Relaxed structures from a DFT study of these cases:
- methoxo(methyl)bis(methylcyclopentadienyl)hafnium adsorbed on bare cubic TaN(100), distorted
- the reaction Hf(MeCp)2Me(OMe) → Hf(MeCp)2(OMe)* + Me* (Hf(MeCp)2Me(OMe) = methoxo(methyl)bis(methylcyclopentadienyl)hafnium) on bare cubic TaN(100), distorted

They can include metastable forms and reference structures, such as a clean host or a free molecule. Learned potentials proposed many of the starting structures, and made any amorphous part.

A slab (C14H20HfN48OTa48), relaxed in r2SCAN+rVV10 with the first 32 atoms held:
132
Lattice="12.4087 0 0 0 12.4087 0 0 0 27.5" pbc="T T F"
N 0 0 6
N 3.102 0 6
N 6.204 0 6
N 9.306 0 6
Ta 1.551 1.551 6
Ta 4.653 1.551 6
Ta 7.755 1.551 6
Ta 10.858 1.551 6
N 0 3.102 6
N 3.102 3.102 6
N 6.204 3.102 6
N 9.306 3.102 6
Ta 1.551 4.653 6
Ta 4.653 4.653 6
Ta 7.755 4.653 6
Ta 10.858 4.653 6
N 0 6.204 6
N 3.102 6.204 6
N 6.204 6.204 6
N 9.306 6.204 6
Ta 1.551 7.755 6
Ta 4.653 7.755 6
Ta 7.755 7.755 6
Ta 10.858 7.755 6
N 0 9.306 6
N 3.102 9.306 6
N 6.204 9.306 6
N 9.306 9.306 6
Ta 1.551 10.858 6
Ta 4.653 10.858 6
Ta 7.755 10.858 6
Ta 10.858 10.858 6
N 4.651 1.376 8.134
N 10.851 1.358 8.121
N 1.591 1.716 8.099
N 7.765 1.715 8.066
N 1.601 4.474 8.095
N 7.818 4.499 8.123
N 10.818 4.825 8.141
N 4.631 7.571 8.114
N 10.856 7.564 8.139
N 1.588 7.918 8.102
N 7.78 7.927 8.095
Ta 3.273 9.313 8.136
N 1.592 10.688 8.102
N 7.806 10.697 8.095
N 4.634 11.048 8.137
N 10.825 11.031 8.127
Ta 6.347 0.016 8.229
Ta 9.115 0.019 8.154
Ta 3.299 3.099 8.158
Ta 6.148 3.1 8.249
Ta 9.458 3.073 8.17
Ta 12.327 3.1 8.208
N 4.627 4.829 8.153
Ta 0.133 6.196 8.19
Ta 2.917 6.199 8.155
Ta 6.34 6.185 8.188
Ta 9.132 6.225 8.162
Ta 6.116 9.317 8.206
Ta 9.481 9.289 8.151
Ta 12.324 9.301 8.214
Ta 0.132 12.399 8.186
Ta 2.922 12.407 8.159
Ta 1.427 1.63 10.213
Ta 10.988 1.649 10.232
Ta 1.414 4.574 10.207
Ta 10.981 4.55 10.243
Ta 1.43 7.847 10.216
Ta 4.784 7.884 10.217
Ta 7.655 7.875 10.202
Ta 10.981 7.858 10.242
Ta 1.44 10.772 10.217
Ta 4.778 10.754 10.238
Ta 7.647 10.767 10.215
Ta 10.982 10.762 10.235
N 3.088 0.009 10.297
Ta 4.803 1.675 10.274
Ta 7.588 4.506 10.28
N 3.088 6.201 10.272
N 9.273 6.196 10.282
N 9.337 12.385 10.258
Ta 7.723 1.55 10.416
N 3.094 3.096 10.407
N 9.341 3.114 10.442
Ta 4.728 4.6 10.356
N 3.118 9.305 10.432
N 9.332 9.315 10.449
N 6.203 6.241 10.465
N 12.381 6.209 10.549
N 6.153 12.379 10.539
N 12.392 12.406 10.545
N 0.013 3.099 10.938
N 0.009 9.307 10.931
N 6.211 9.312 10.949
N 6.191 3.045 11.259
H 3.799 0.77 12.37
H 8.247 5.687 12.352
O 4.535 4.857 12.508
C 8.178 1.035 12.565
H 8.151 12.35 12.659
H 9.219 1.314 12.783
H 3.506 6.628 12.787
H 2.53 5.165 12.956
H 5.793 7.18 13.044
C 4.142 1.393 13.194
H 2.664 3.045 13.186
H 9.05 3.294 13.216
C 7.812 5.131 13.181
C 3.518 5.6 13.157
H 6.052 11.75 13.159
Hf 5.815 3.407 13.264
H 7.583 1.41 13.406
C 3.466 2.531 13.693
C 8.31 3.912 13.696
C 6.245 7.01 14.023
C 6.874 5.664 14.11
H 7.007 7.785 14.15
C 5.11 0.987 14.16
H 3.69 5.605 14.235
C 5.811 12.082 14.169
H 5.145 11.335 14.612
H 5.488 7.158 14.794
H 6.729 12.104 14.755
C 4.047 2.88 14.927
C 7.653 3.65 14.912
C 5.066 1.927 15.208
C 6.768 4.742 15.168
H 7.83 2.801 15.553
H 3.754 3.7 15.564
H 6.149 4.867 16.046
H 5.665 1.887 16.106

A slab (C14H20HfN48OTa48), relaxed in r2SCAN+rVV10 with the first 32 atoms held:
132
Lattice="12.4087 0 0 0 12.4087 0 0 0 27.5" pbc="T T F"
N 0 0 6
N 3.102 0 6
N 6.204 0 6
N 9.306 0 6
Ta 1.551 1.551 6
Ta 4.653 1.551 6
Ta 7.755 1.551 6
Ta 10.858 1.551 6
N 0 3.102 6
N 3.102 3.102 6
N 6.204 3.102 6
N 9.306 3.102 6
Ta 1.551 4.653 6
Ta 4.653 4.653 6
Ta 7.755 4.653 6
Ta 10.858 4.653 6
N 0 6.204 6
N 3.102 6.204 6
N 6.204 6.204 6
N 9.306 6.204 6
Ta 1.551 7.755 6
Ta 4.653 7.755 6
Ta 7.755 7.755 6
Ta 10.858 7.755 6
N 0 9.306 6
N 3.102 9.306 6
N 6.204 9.306 6
N 9.306 9.306 6
Ta 1.551 10.858 6
Ta 4.653 10.858 6
Ta 7.755 10.858 6
Ta 10.858 10.858 6
Ta 9.17 0.023 8.109
N 4.607 1.371 8.1
N 10.867 1.37 8.15
N 1.605 1.721 8.097
Ta 9.446 3.076 8.111
N 1.602 4.455 8.089
N 7.766 4.507 8.143
N 4.629 4.846 8.067
N 10.842 4.811 8.126
Ta 9.161 6.228 8.128
N 4.594 7.585 8.122
N 10.875 7.565 8.135
N 1.602 7.937 8.105
Ta 9.436 9.261 8.109
N 1.584 10.663 8.097
N 7.779 10.692 8.123
N 10.831 11.006 8.139
N 4.616 11.051 8.091
Ta 6.298 0.011 8.225
N 7.752 1.732 8.153
Ta 3.339 3.116 8.152
Ta 6.056 3.127 8.221
Ta 12.329 3.089 8.221
Ta 0.162 6.195 8.188
Ta 2.907 6.195 8.18
N 7.741 7.913 8.178
Ta 3.314 9.324 8.159
Ta 6.049 9.294 8.199
Ta 12.323 9.298 8.231
Ta 0.147 12.395 8.196
Ta 2.89 12.393 8.158
Ta 6.267 6.208 8.268
Ta 7.626 1.438 10.248
Ta 4.773 1.45 10.219
Ta 1.421 1.619 10.218
Ta 10.981 1.652 10.24
Ta 10.99 4.523 10.219
Ta 1.41 4.567 10.215
Ta 1.437 7.819 10.221
Ta 10.997 7.867 10.223
Ta 10.989 10.748 10.229
Ta 1.438 10.792 10.216
Ta 4.769 10.966 10.199
Ta 7.629 10.994 10.221
N 3.096 3.062 10.28
N 9.315 3.103 10.329
Ta 7.603 4.799 10.279
N 9.321 6.194 10.328
Ta 4.826 7.611 10.28
N 3.139 9.298 10.326
N 9.315 9.306 10.312
N 3.06 0.003 10.38
N 9.304 -0.001 10.352
Ta 4.691 4.655 10.419
N 3.054 6.204 10.377
Ta 7.672 7.675 10.385
N 6.257 3.076 10.542
N 12.374 6.198 10.546
N 6.225 9.338 10.488
N 12.371 12.399 10.563
N 0.018 3.092 10.927
N 0.036 9.307 10.893
N 6.192 12.405 10.944
N 6.183 6.152 11.26
H 8.704 3.993 12.319
H 4.141 8.811 12.309
O 7.903 7.87 12.545
C 4.162 4.131 12.571
H 4.302 3.045 12.687
H 3.079 4.293 12.688
H 10.318 6.436 12.723
H 8.526 9.807 12.938
H 9.804 8.594 12.952
C 4.557 8.248 13.141
H 6.397 10.42 13.058
C 8.226 4.505 13.152
H 3.306 6.417 13.151
C 8.761 8.778 13.22
Hf 6.529 6.503 13.273
H 6.388 3.298 13.448
H 4.616 4.577 13.457
C 10.226 6.028 13.734
C 4.032 7.037 13.651
C 7.058 4.055 13.82
H 10.969 5.228 13.814
C 8.869 5.47 13.974
C 5.468 8.782 14.096
C 6.042 10.155 14.055
H 8.641 8.662 14.301
H 5.26 10.877 14.308
H 10.488 6.802 14.455
H 6.855 10.286 14.769
C 4.649 6.783 14.889
C 6.944 4.772 15.022
C 8.055 5.665 15.106
C 5.542 7.863 15.161
H 4.436 5.949 15.537
H 6.182 4.636 15.771
H 8.282 6.323 15.934
H 6.129 7.993 16.059

A slab (C14H20HfN48OTa48), relaxed in r2SCAN+rVV10 with the first 32 atoms held:
132
Lattice="12.4087 0 0 0 12.4087 0 0 0 27.5" pbc="T T F"
N 0 0 6
N 3.102 0 6
N 6.204 0 6
N 9.306 0 6
Ta 1.551 1.551 6
Ta 4.653 1.551 6
Ta 7.755 1.551 6
Ta 10.858 1.551 6
N 0 3.102 6
N 3.102 3.102 6
N 6.204 3.102 6
N 9.306 3.102 6
Ta 1.551 4.653 6
Ta 4.653 4.653 6
Ta 7.755 4.653 6
Ta 10.858 4.653 6
N 0 6.204 6
N 3.102 6.204 6
N 6.204 6.204 6
N 9.306 6.204 6
Ta 1.551 7.755 6
Ta 4.653 7.755 6
Ta 7.755 7.755 6
Ta 10.858 7.755 6
N 0 9.306 6
N 3.102 9.306 6
N 6.204 9.306 6
N 9.306 9.306 6
Ta 1.551 10.858 6
Ta 4.653 10.858 6
Ta 7.755 10.858 6
Ta 10.858 10.858 6
N 4.575 1.356 8.093
N 10.812 1.402 8.142
N 1.606 1.741 8.097
N 7.78 1.707 8.125
Ta 9.434 3.156 8.125
N 1.586 4.479 8.094
N 7.706 4.456 8.093
N 4.673 4.848 8.099
N 10.9 4.826 8.139
Ta 9.181 6.139 8.143
N 4.669 7.533 8.074
N 10.833 7.578 8.145
N 1.608 7.927 8.107
N 7.791 7.893 8.119
Ta 9.461 9.314 8.113
N 1.596 10.666 8.109
N 4.587 11.018 8.111
N 10.857 11.032 8.137
Ta 9.15 12.379 8.107
Ta 0.135 0.009 8.188
Ta 3.316 3.131 8.165
Ta 6.037 3.089 8.227
Ta 12.326 3.1 8.23
Ta 0.161 6.215 8.188
Ta 2.922 6.193 8.166
Ta 3.309 9.267 8.159
Ta 6.068 9.289 8.222
Ta 12.33 9.303 8.226
N 7.759 10.663 8.165
Ta 2.871 12.406 8.155
Ta 6.28 12.385 8.214
Ta 6.346 6.168 8.303
Ta 4.772 1.446 10.203
Ta 7.625 1.412 10.225
Ta 1.421 1.627 10.217
Ta 10.981 1.664 10.244
Ta 10.986 4.538 10.242
Ta 1.413 4.572 10.209
Ta 7.69 7.683 10.209
Ta 1.412 7.847 10.226
Ta 4.703 7.825 10.188
Ta 10.985 7.858 10.243
Ta 10.975 10.736 10.237
Ta 1.432 10.771 10.229
Ta 4.776 10.953 10.232
N 9.315 3.083 10.349
Ta 4.727 4.631 10.31
Ta 7.706 4.752 10.254
N 3.063 6.204 10.326
Ta 7.621 10.973 10.26
N 9.296 12.397 10.343
N 3.115 3.061 10.366
N 9.353 6.227 10.361
N 3.123 9.337 10.414
N 9.315 9.305 10.363
N 3.06 12.4 10.356
N 6.253 3.059 10.525
N 12.392 6.207 10.547
N 12.368 12.403 10.54
N 6.125 6.256 10.602
N 6.257 9.321 10.581
N 0.016 3.094 10.941
N 0.011 9.309 10.941
N 6.186 -0.001 10.973
H 7.484 5.569 12.303
H 7.823 3.75 12.428
H 4.081 7.149 12.408
H 2.521 3.962 12.537
O 4.495 4.613 12.581
H 3.741 2.051 12.687
H 5.181 8.556 12.668
C 7.712 4.705 12.957
H 2.742 5.679 12.985
H 6.673 1.692 13.116
C 3.156 4.672 13.081
C 4.497 7.851 13.15
H 8.676 4.935 13.417
H 3.649 8.426 13.528
H 3.929 0.548 13.586
C 3.819 1.629 13.697
H 7.345 7.421 13.752
C 6.328 2.12 14.048
H 3.119 4.378 14.138
H 2.871 1.825 14.201
Hf 5.839 4.599 14.197
C 5.203 7.12 14.242
C 4.978 2.194 14.447
C 6.598 7.021 14.424
C 7.142 2.655 15.08
H 8.219 2.722 15.064
C 4.588 6.468 15.345
H 3.525 6.395 15.518
C 6.853 6.343 15.644
C 4.951 2.838 15.712
C 6.293 3.085 16.116
H 7.827 6.123 16.055
C 5.605 6.021 16.222
H 4.063 3.036 16.298
H 6.606 3.526 17.048
H 5.443 5.53 17.168

A slab (C14H20HfN48OTa48), relaxed in r2SCAN+rVV10 with the first 32 atoms held:
132
Lattice="12.4087 0 0 0 12.4087 0 0 0 27.5" pbc="T T F"
N 0 0 6
N 3.102 0 6
N 6.204 0 6
N 9.306 0 6
Ta 1.551 1.551 6
Ta 4.653 1.551 6
Ta 7.755 1.551 6
Ta 10.858 1.551 6
N 0 3.102 6
N 3.102 3.102 6
N 6.204 3.102 6
N 9.306 3.102 6
Ta 1.551 4.653 6
Ta 4.653 4.653 6
Ta 7.755 4.653 6
Ta 10.858 4.653 6
N 0 6.204 6
N 3.102 6.204 6
N 6.204 6.204 6
N 9.306 6.204 6
Ta 1.551 7.755 6
Ta 4.653 7.755 6
Ta 7.755 7.755 6
Ta 10.858 7.755 6
N 0 9.306 6
N 3.102 9.306 6
N 6.204 9.306 6
N 9.306 9.306 6
Ta 1.551 10.858 6
Ta 4.653 10.858 6
Ta 7.755 10.858 6
Ta 10.858 10.858 6
N 4.638 1.388 8.13
N 10.838 1.364 8.128
N 1.597 1.73 8.105
N 7.797 1.722 8.108
Ta 3.292 3.125 8.138
N 1.589 4.483 8.095
N 7.811 4.505 8.113
N 10.831 4.845 8.134
N 4.628 7.581 8.118
N 10.851 7.576 8.131
N 1.601 7.922 8.106
N 7.785 7.937 8.094
Ta 3.274 9.324 8.139
N 1.589 10.699 8.098
N 7.797 10.698 8.099
N 10.841 11.038 8.132
N 4.635 11.064 8.126
Ta 0.135 0.005 8.186
Ta 2.918 0.008 8.157
Ta 6.354 0.02 8.198
Ta 9.126 0 8.157
Ta 9.475 3.099 8.162
Ta 12.326 3.105 8.207
N 4.647 4.836 8.152
Ta 0.138 6.212 8.189
Ta 2.929 6.197 8.165
Ta 6.342 6.198 8.193
Ta 9.128 6.228 8.159
Ta 6.117 9.323 8.199
Ta 9.481 9.302 8.158
Ta 12.331 9.306 8.214
Ta 6.14 3.126 8.252
Ta 1.429 1.633 10.216
Ta 4.782 1.678 10.243
Ta 10.996 1.657 10.233
Ta 1.434 4.581 10.209
Ta 11.004 4.563 10.237
Ta 1.435 7.854 10.222
Ta 4.785 7.888 10.223
Ta 7.66 7.893 10.201
Ta 10.981 7.868 10.239
Ta 1.435 10.781 10.214
Ta 4.777 10.76 10.222
Ta 7.647 10.77 10.215
Ta 10.98 10.768 10.237
N 3.087 0.021 10.292
N 9.305 0.003 10.276
Ta 7.641 1.656 10.316
Ta 7.608 4.542 10.294
N 3.095 6.209 10.29
N 9.29 6.217 10.274
N 3.104 3.097 10.403
N 9.347 3.122 10.424
Ta 4.768 4.566 10.4
N 3.122 9.318 10.434
N 6.168 0 10.481
N 12.389 0.004 10.55
N 6.198 6.244 10.463
N 12.389 6.219 10.549
N 9.334 9.325 10.464
N 0.018 3.107 10.933
N 0.009 9.315 10.933
N 6.211 9.322 10.947
N 6.185 3.029 11.19
H 8.549 5.536 12.162
H 8.682 1.214 12.285
O 4.729 4.568 12.518
H 3.92 12.061 12.542
H 3.421 6.164 12.661
H 7.313 0.252 12.82
C 7.762 1.245 12.903
H 5.766 6.85 12.851
C 8.085 4.989 12.988
H 5.557 11.523 13.008
H 9.465 3.261 13.229
C 3.718 5.271 13.216
H 3.197 2.162 13.267
Hf 6.28 3.078 13.349
H 2.825 4.643 13.349
C 4.63 11.976 13.369
H 7.172 7.674 13.495
C 8.688 3.882 13.647
C 6.447 6.879 13.703
H 8.229 1.28 13.892
C 7.15 5.584 13.892
C 4.853 0.886 14.026
C 4.023 2.025 13.953
H 4.2 11.283 14.099
H 4.075 5.584 14.201
H 5.889 7.164 14.595
C 8.094 3.751 14.909
C 4.412 2.924 14.986
C 5.787 1.113 15.072
C 7.138 4.801 15.052
H 3.924 3.847 15.244
H 6.566 0.425 15.365
H 8.334 3.002 15.649
C 5.479 2.332 15.691
H 6.539 5.007 15.927
H 5.988 2.755 16.543

A slab (C14H20HfN48OTa48), relaxed in r2SCAN+rVV10 with the first 32 atoms held:
132
Lattice="12.4087 0 0 0 12.4087 0 0 0 27.5" pbc="T T F"
N 0 0 6
N 3.102 0 6
N 6.204 0 6
N 9.306 0 6
Ta 1.551 1.551 6
Ta 4.653 1.551 6
Ta 7.755 1.551 6
Ta 10.858 1.551 6
N 0 3.102 6
N 3.102 3.102 6
N 6.204 3.102 6
N 9.306 3.102 6
Ta 1.551 4.653 6
Ta 4.653 4.653 6
Ta 7.755 4.653 6
Ta 10.858 4.653 6
N 0 6.204 6
N 3.102 6.204 6
N 6.204 6.204 6
N 9.306 6.204 6
Ta 1.551 7.755 6
Ta 4.653 7.755 6
Ta 7.755 7.755 6
Ta 10.858 7.755 6
N 0 9.306 6
N 3.102 9.306 6
N 6.204 9.306 6
N 9.306 9.306 6
Ta 1.551 10.858 6
Ta 4.653 10.858 6
Ta 7.755 10.858 6
Ta 10.858 10.858 6
N 4.671 1.33 8.076
N 10.84 1.377 8.145
N 1.603 1.717 8.106
N 7.779 1.708 8.117
Ta 9.458 3.11 8.115
N 1.598 4.46 8.108
N 4.586 4.818 8.11
N 10.86 4.824 8.137
Ta 9.156 6.176 8.11
N 4.581 7.568 8.093
N 10.829 7.587 8.145
N 1.608 7.947 8.098
N 7.778 7.909 8.126
Ta 9.454 9.327 8.116
N 1.592 10.683 8.095
N 7.743 10.66 8.101
N 10.871 11.03 8.142
N 4.674 11.055 8.1
Ta 9.17 12.375 8.135
Ta 0.156 0.005 8.189
Ta 3.306 3.064 8.16
Ta 6.062 3.091 8.222
Ta 12.33 3.097 8.229
N 7.758 4.465 8.161
Ta 0.139 6.209 8.187
Ta 2.874 6.2 8.156
Ta 6.281 6.185 8.217
Ta 3.32 9.337 8.166
Ta 6.048 9.3 8.228
Ta 12.325 9.303 8.222
Ta 2.925 12.399 8.167
Ta 6.352 12.376 8.294
Ta 7.691 1.479 10.206
Ta 1.415 1.639 10.226
Ta 4.702 1.624 10.188
Ta 10.985 1.654 10.244
Ta 10.977 4.534 10.238
Ta 1.438 4.566 10.229
Ta 4.776 4.749 10.232
Ta 7.633 7.616 10.226
Ta 4.775 7.655 10.203
Ta 1.428 7.832 10.217
Ta 10.991 7.864 10.246
Ta 10.993 10.736 10.243
Ta 1.415 10.773 10.208
Ta 7.625 4.765 10.258
N 9.303 6.192 10.346
N 9.325 9.29 10.34
Ta 4.732 10.838 10.309
Ta 7.696 10.956 10.251
N 3.064 12.406 10.327
N 9.345 0.016 10.354
N 3.124 3.132 10.42
N 9.316 3.102 10.365
N 3.064 6.198 10.357
N 3.121 9.267 10.369
N 12.391 0.001 10.545
N 12.376 6.195 10.545
N 6.259 9.263 10.528
N 6.126 0.057 10.6
N 6.257 3.117 10.581
N 0.014 3.104 10.935
N 0.02 9.296 10.947
N 6.19 6.204 10.965
H 7.469 11.76 12.305
H 4.11 0.951 12.417
H 7.825 9.945 12.428
H 2.529 10.171 12.546
O 4.503 10.822 12.582
H 5.189 2.367 12.702
H 3.69 8.218 12.736
C 7.714 10.899 12.957
H 2.751 11.893 12.977
H 6.598 7.874 13.088
C 3.164 10.886 13.083
C 4.512 1.648 13.173
H 8.68 11.139 13.407
H 3.653 2.206 13.554
H 3.832 6.758 13.708
H 7.36 1.204 13.757
C 3.764 7.847 13.766
C 6.29 8.306 14.03
H 3.128 10.603 14.143
Hf 5.845 10.793 14.199
C 5.22 0.909 14.258
H 2.831 8.101 14.271
C 6.616 0.804 14.432
C 4.954 8.401 14.474
C 7.144 8.826 15.036
H 8.221 8.874 14.986
C 4.61 0.253 15.361
H 3.547 0.184 15.541
C 6.876 0.118 15.646
C 4.978 9.044 15.739
H 7.851 12.3 16.049
C 6.337 9.269 16.099
C 5.63 12.206 16.23
H 4.114 9.256 16.353
H 6.688 9.706 17.02
H 5.474 11.709 17.173

A slab (C14H20HfN48OTa48), relaxed in r2SCAN+rVV10 with the first 32 atoms held:
132
Lattice="12.4087 0 0 0 12.4087 0 0 0 27.5" pbc="T T F"
N 0 0 6
N 3.102 0 6
N 6.204 0 6
N 9.306 0 6
Ta 1.551 1.551 6
Ta 4.653 1.551 6
Ta 7.755 1.551 6
Ta 10.858 1.551 6
N 0 3.102 6
N 3.102 3.102 6
N 6.204 3.102 6
N 9.306 3.102 6
Ta 1.551 4.653 6
Ta 4.653 4.653 6
Ta 7.755 4.653 6
Ta 10.858 4.653 6
N 0 6.204 6
N 3.102 6.204 6
N 6.204 6.204 6
N 9.306 6.204 6
Ta 1.551 7.755 6
Ta 4.653 7.755 6
Ta 7.755 7.755 6
Ta 10.858 7.755 6
N 0 9.306 6
N 3.102 9.306 6
N 6.204 9.306 6
N 9.306 9.306 6
Ta 1.551 10.858 6
Ta 4.653 10.858 6
Ta 7.755 10.858 6
Ta 10.858 10.858 6
N 4.633 1.361 8.122
N 10.875 1.356 8.141
N 1.591 1.711 8.106
N 7.753 1.703 8.1
Ta 3.272 3.106 8.128
Ta 9.466 3.055 8.149
N 1.59 4.483 8.101
N 7.801 4.47 8.093
N 4.632 4.847 8.126
N 10.819 4.807 8.13
N 10.836 7.549 8.123
N 4.65 7.585 8.137
N 1.6 7.917 8.109
N 7.793 7.922 8.115
Ta 9.487 9.289 8.141
N 1.599 10.666 8.096
N 7.834 10.708 8.12
N 4.63 11.023 8.13
N 10.834 11.037 8.128
Ta 2.919 12.394 8.143
Ta 9.145 0.032 8.162
Ta 6.11 3.101 8.207
Ta 12.327 3.09 8.221
Ta 0.129 6.192 8.185
Ta 2.921 6.2 8.162
Ta 6.353 6.213 8.205
Ta 9.112 6.197 8.153
Ta 3.308 9.315 8.164
Ta 6.15 9.323 8.249
Ta 12.335 9.296 8.202
Ta 0.143 12.399 8.193
Ta 6.321 12.363 8.227
N 3.077 0.02 10.249
Ta 1.439 1.63 10.221
Ta 7.654 1.644 10.22
Ta 4.783 1.667 10.229
Ta 10.983 1.652 10.246
Ta 4.777 4.538 10.22
Ta 10.994 4.542 10.236
Ta 1.441 4.569 10.216
Ta 7.654 4.556 10.2
Ta 1.435 7.827 10.221
Ta 11.002 7.846 10.217
Ta 1.431 10.783 10.209
Ta 11.002 10.758 10.22
N 3.092 6.207 10.298
N 9.295 6.203 10.27
Ta 4.804 7.884 10.269
Ta 7.591 10.728 10.282
N 9.284 12.393 10.283
N 3.122 3.099 10.425
Ta 7.674 7.806 10.356
N 3.091 9.282 10.412
N 9.354 9.31 10.39
Ta 4.686 10.827 10.429
N 6.195 0.028 10.522
N 9.333 3.107 10.453
N 6.168 6.169 10.509
N 12.385 0.002 10.556
N 12.386 6.193 10.555
N 0.015 3.098 10.935
N 6.22 3.105 10.928
N 0.02 9.3 10.923
N 6.156 9.316 11.255
H 8.738 11.464 12.267
H 4.102 6.693 12.354
O 7.905 7.64 12.526
C 4.087 11.324 12.578
H 4.206 0.005 12.675
H 3.004 11.145 12.665
H 8.579 5.719 12.924
H 9.828 6.961 12.895
H 10.372 9.124 12.914
H 6.433 5.091 12.989
C 8.207 11 13.099
C 8.796 6.757 13.19
C 4.547 7.232 13.187
H 6.355 12.219 13.213
Hf 6.513 8.991 13.261
H 3.281 9.052 13.292
H 4.525 10.898 13.481
C 4.039 8.431 13.742
C 7.007 11.493 13.671
C 10.171 9.522 13.91
C 6.092 5.324 13.999
C 8.799 10.086 14.017
C 5.503 6.688 14.087
H 10.904 10.316 14.078
H 5.324 4.584 14.242
H 8.699 6.879 14.273
H 10.353 8.74 14.647
H 6.918 5.185 14.697
C 6.82 10.852 14.907
C 4.706 8.664 14.958
C 7.926 9.974 15.115
C 5.622 7.59 15.164
H 4.513 9.478 15.636
H 6.015 11.04 15.597
H 6.248 7.444 16.033
H 8.106 9.374 15.996

A slab (C14H20HfN48OTa48), relaxed in r2SCAN+rVV10 with the first 32 atoms held:
132
Lattice="12.4087 0 0 0 12.4087 0 0 0 27.5" pbc="T T F"
N 0 0 6
N 3.102 0 6
N 6.204 0 6
N 9.306 0 6
Ta 1.551 1.551 6
Ta 4.653 1.551 6
Ta 7.755 1.551 6
Ta 10.858 1.551 6
N 0 3.102 6
N 3.102 3.102 6
N 6.204 3.102 6
N 9.306 3.102 6
Ta 1.551 4.653 6
Ta 4.653 4.653 6
Ta 7.755 4.653 6
Ta 10.858 4.653 6
N 0 6.204 6
N 3.102 6.204 6
N 6.204 6.204 6
N 9.306 6.204 6
Ta 1.551 7.755 6
Ta 4.653 7.755 6
Ta 7.755 7.755 6
Ta 10.858 7.755 6
N 0 9.306 6
N 3.102 9.306 6
N 6.204 9.306 6
N 9.306 9.306 6
Ta 1.551 10.858 6
Ta 4.653 10.858 6
Ta 7.755 10.858 6
Ta 10.858 10.858 6
Ta 9.129 0.006 8.132
N 4.602 1.384 8.096
N 10.81 1.38 8.103
N 1.576 1.721 8.126
N 7.769 1.74 8.144
N 1.555 4.455 8.117
N 7.746 4.474 8.143
N 4.644 4.811 8.067
N 10.818 4.819 8.091
Ta 9.102 6.193 8.139
N 4.589 7.595 8.118
N 10.806 7.567 8.091
N 1.591 7.923 8.138
N 1.552 10.663 8.142
N 7.777 10.667 8.116
N 4.624 11.031 8.092
N 10.814 11.015 8.102
Ta 2.92 12.392 8.142
Ta 6.291 0.007 8.208
Ta 3.292 3.116 8.152
Ta 6.058 3.114 8.244
Ta 9.479 3.1 8.157
Ta 12.275 3.089 8.189
Ta 0.085 6.199 8.207
Ta 2.951 6.168 8.172
N 7.777 7.925 8.167
Ta 3.278 9.324 8.16
Ta 6.068 9.283 8.196
Ta 9.487 9.294 8.154
Ta 12.275 9.295 8.193
Ta 0.077 12.398 8.215
Ta 6.259 6.2 8.25
Ta 1.419 1.448 10.235
Ta 7.625 1.448 10.246
Ta 4.757 1.464 10.218
Ta 10.963 1.461 10.217
Ta 1.416 4.741 10.229
Ta 10.976 4.706 10.198
Ta 1.423 7.648 10.241
Ta 10.986 7.689 10.197
Ta 10.974 10.936 10.217
Ta 1.419 10.952 10.243
Ta 4.751 10.963 10.198
Ta 7.626 10.982 10.217
N 3.063 3.062 10.252
N 9.319 3.109 10.299
Ta 7.595 4.778 10.28
Ta 4.809 7.609 10.281
N 3.131 9.297 10.279
N 9.32 9.294 10.28
Ta 4.665 4.636 10.422
N 3.059 6.211 10.443
N 9.311 6.193 10.377
Ta 7.667 7.687 10.374
N 3.073 12.407 10.436
N 9.288 12.403 10.427
N 6.212 9.335 10.482
N 0.014 3.09 10.555
N 6.251 3.071 10.559
N 0.027 9.304 10.56
N 12.385 6.194 10.905
N 6.189 12.407 10.937
N 12.39 12.401 10.932
N 6.179 6.146 11.258
H 8.764 4.06 12.326
H 4.078 8.771 12.288
O 7.892 7.873 12.538
C 4.134 4.099 12.568
H 4.275 3.013 12.685
H 3.049 4.258 12.682
H 10.359 6.44 12.889
H 9.792 8.605 12.926
H 8.512 9.815 12.91
H 6.368 10.404 12.988
C 4.522 8.223 13.118
C 8.242 4.527 13.16
H 3.286 6.381 13.182
C 8.751 8.789 13.199
H 6.41 3.286 13.321
Hf 6.516 6.503 13.264
H 4.588 4.546 13.454
C 4.016 7.016 13.659
C 7.052 4.037 13.754
C 10.184 6.063 13.897
C 8.825 5.479 14.042
C 6.001 10.161 13.987
H 10.935 5.284 14.067
C 5.436 8.786 14.054
H 5.212 10.885 14.212
H 8.637 8.683 14.282
H 10.369 6.863 14.613
H 6.804 10.313 14.707
C 4.645 6.796 14.896
C 6.865 4.71 14.972
C 7.955 5.616 15.142
C 5.531 7.889 15.135
H 4.445 5.975 15.564
H 6.068 4.534 15.674
H 8.131 6.248 16.002
H 6.125 8.044 16.025
